Relaxed crystal structures

MnGa2S4 (I-4), relaxed in HSE06:
{"group": "I-4", "cell": {"a": 5.509, "c": 10.284}, "sites": [["Mn", "2a", 0, 0, 0], ["Ga", "2b", 0, 0, 0.5], ["Ga", "2c", 0, 0.5, 0.25], ["S", "8g", 0.2352, 0.2408, 0.3692]]}

MgTa2S4 (Pnnm), relaxed in HSE06:
{"group": "Pnnm", "cell": {"a": 12.963, "b": 5.737, "c": 3.344}, "sites": [["Mg", "2a", 0, 0, 0], ["Ta", "4g", 0.2517, -0.0079, 0], ["S", "4g", 0.1294, 0.3275, 0], ["S", "4g", 0.3716, 0.325, 0]]}

MgMo2S4 (P-1), relaxed in HSE06:
{"group": "P-1", "cell": {"a": 6.795, "b": 6.568, "c": 6.877, "alpha": 76.16, "beta": 63.56, "gamma": 60.55}, "sites": [["Mg", "2i", 0.4684, 0.2694, 0.5031], ["Mo", "2i", 0.1998, 0.8021, 0.0088], ["Mo", "2i", 0.1786, 0.2527, 0.0128], ["S", "2i", 0.5074, 0.58, 0.197], ["S", "2i", 0.4774, 0.0752, 0.2139], ["S", "2i", 0.9347, 0.0819, 0.2808], ["S", "2i", 0.9866, 0.5743, 0.2527]]}

Bi2SnS4 (Pnma), relaxed in HSE06:
{"group": "Pnma", "cell": {"a": 12.483, "b": 4.001, "c": 14.84}, "sites": [["Sn", "4c", 0.2182, 0.25, 0.6786], ["Bi", "4c", 0.0711, 0.25, 0.4008], ["Bi", "4c", 0.065, 0.25, 0.8927], ["S", "4c", 0.3706, 0.25, 0.023], ["S", "4c", 0.2763, 0.25, 0.3047], ["S", "4c", 0.0731, 0.25, 0.0866], ["S", "4c", 0.0116, 0.25, 0.7128]]}

PbBi2S4 (Pnma), relaxed in HSE06:
{"group": "Pnma", "cell": {"a": 12.3, "b": 4.035, "c": 14.779}, "sites": [["Pb", "4c", 0.2219, 0.25, 0.6686], ["Bi", "4c", 0.0771, 0.25, 0.3991], ["Bi", "4c", 0.0652, 0.25, 0.8905], ["S", "4c", 0.3678, 0.25, 0.0265], ["S", "4c", 0.2823, 0.25, 0.3102], ["S", "4c", 0.078, 0.25, 0.0848], ["S", "4c", -0.001, 0.25, 0.7124]]}

PbBi2S4 (Pnma), relaxed in HSEsol:
{"group": "Pnma", "cell": {"a": 11.738, "b": 4.029, "c": 14.454}, "sites": [["Pb", "4c", 0.2421, 0.25, 0.653], ["Bi", "4c", 0.0707, 0.25, 0.3922], ["Bi", "4c", 0.0937, 0.25, 0.8972], ["S", "4c", 0.3428, 0.25, 0.0146], ["S", "4c", 0.2656, 0.25, 0.3], ["S", "4c", 0.0584, 0.25, 0.0901], ["S", "4c", 0.0145, 0.25, 0.714]]}

Pb2ThS4 (I-42d), relaxed in r2SCAN:
{"group": "I-42d", "cell": {"a": 8.739, "c": 8.853}, "sites": [["Th", "4a", 0, 0, 0], ["Pb", "8d", 0.3808, 0.25, 0.125], ["S", "16e", 0.0659, 0.3145, 0.9565]]}

PbGd2S4 (I-42d), relaxed in HSE06:
{"group": "I-42d", "cell": {"a": 8.562, "c": 8.523}, "sites": [["Pb", "4a", 0, 0, 0], ["Gd", "8d", 0.3689, 0.25, 0.125], ["S", "16e", 0.0736, 0.3267, 0.9364]]}

Nd2SnS4 (I-42d), relaxed in r2SCAN:
{"group": "I-42d", "cell": {"a": 8.644, "c": 8.649}, "sites": [["Sn", "4a", 0, 0, 0], ["Nd", "8d", 0.366, 0.25, 0.125], ["S", "16e", 0.0737, 0.3238, 0.9421]]}

PbCm2S4 (I-42d), relaxed in HSE06:
{"group": "I-42d", "cell": {"a": 8.613, "c": 8.579}, "sites": [["Pb", "4a", 0, 0, 0], ["Cm", "8d", 0.3674, 0.25, 0.125], ["S", "16e", 0.074, 0.3266, 0.9379]]}

PbNd2S4 (I-42d), relaxed in HSE06:
{"group": "I-42d", "cell": {"a": 8.676, "c": 8.651}, "sites": [["Pb", "4a", 0, 0, 0], ["Nd", "8d", 0.367, 0.25, 0.125], ["S", "16e", 0.0748, 0.3265, 0.9404]]}
